Relaxed crystal structures

LiZnSbO4 (Imma), relaxed in r2SCAN:
{"group": "Imma", "cell": {"a": 5.991, "b": 6.131, "c": 8.738}, "sites": [["Li", "4e", 0, 0.25, 0.3523], ["Sb", "4a", 0, 0, 0], ["Zn", "4d", 0.25, 0.25, 0.75], ["O", "8h", 0, -0.0177, 0.2225], ["O", "8i", 0.2252, 0.25, 0.0012]]}

LiSbO3 (Fddd), relaxed in r2SCAN:
{"group": "Fddd", "origin": 2, "cell": {"a": 5.769, "b": 8.879, "c": 18.069}, "sites": [["Li", "16f", 0.125, 0.2755, 0.125], ["Sb", "16g", 0.125, 0.125, 0.7096], ["O", "16e", 0.8531, 0.125, 0.125], ["O", "32h", 0.6301, 0.3489, 0.0357]]}

LiSbO3 (C2/c), relaxed in r2SCAN:
{"group": "C2/c", "cell": {"a": 5.235, "b": 9.151, "c": 9.878, "beta": 101.85}, "sites": [["Li", "8f", 0.0733, 0.1071, 0.4268], ["Sb", "4e", 0, 0.4329, 0.25], ["Sb", "4e", 0, 0.7636, 0.25], ["O", "8f", 0.8638, 0.9144, 0.3673], ["O", "8f", 0.8598, 0.2819, 0.3595], ["O", "8f", 0.399, 0.0976, 0.3584]]}
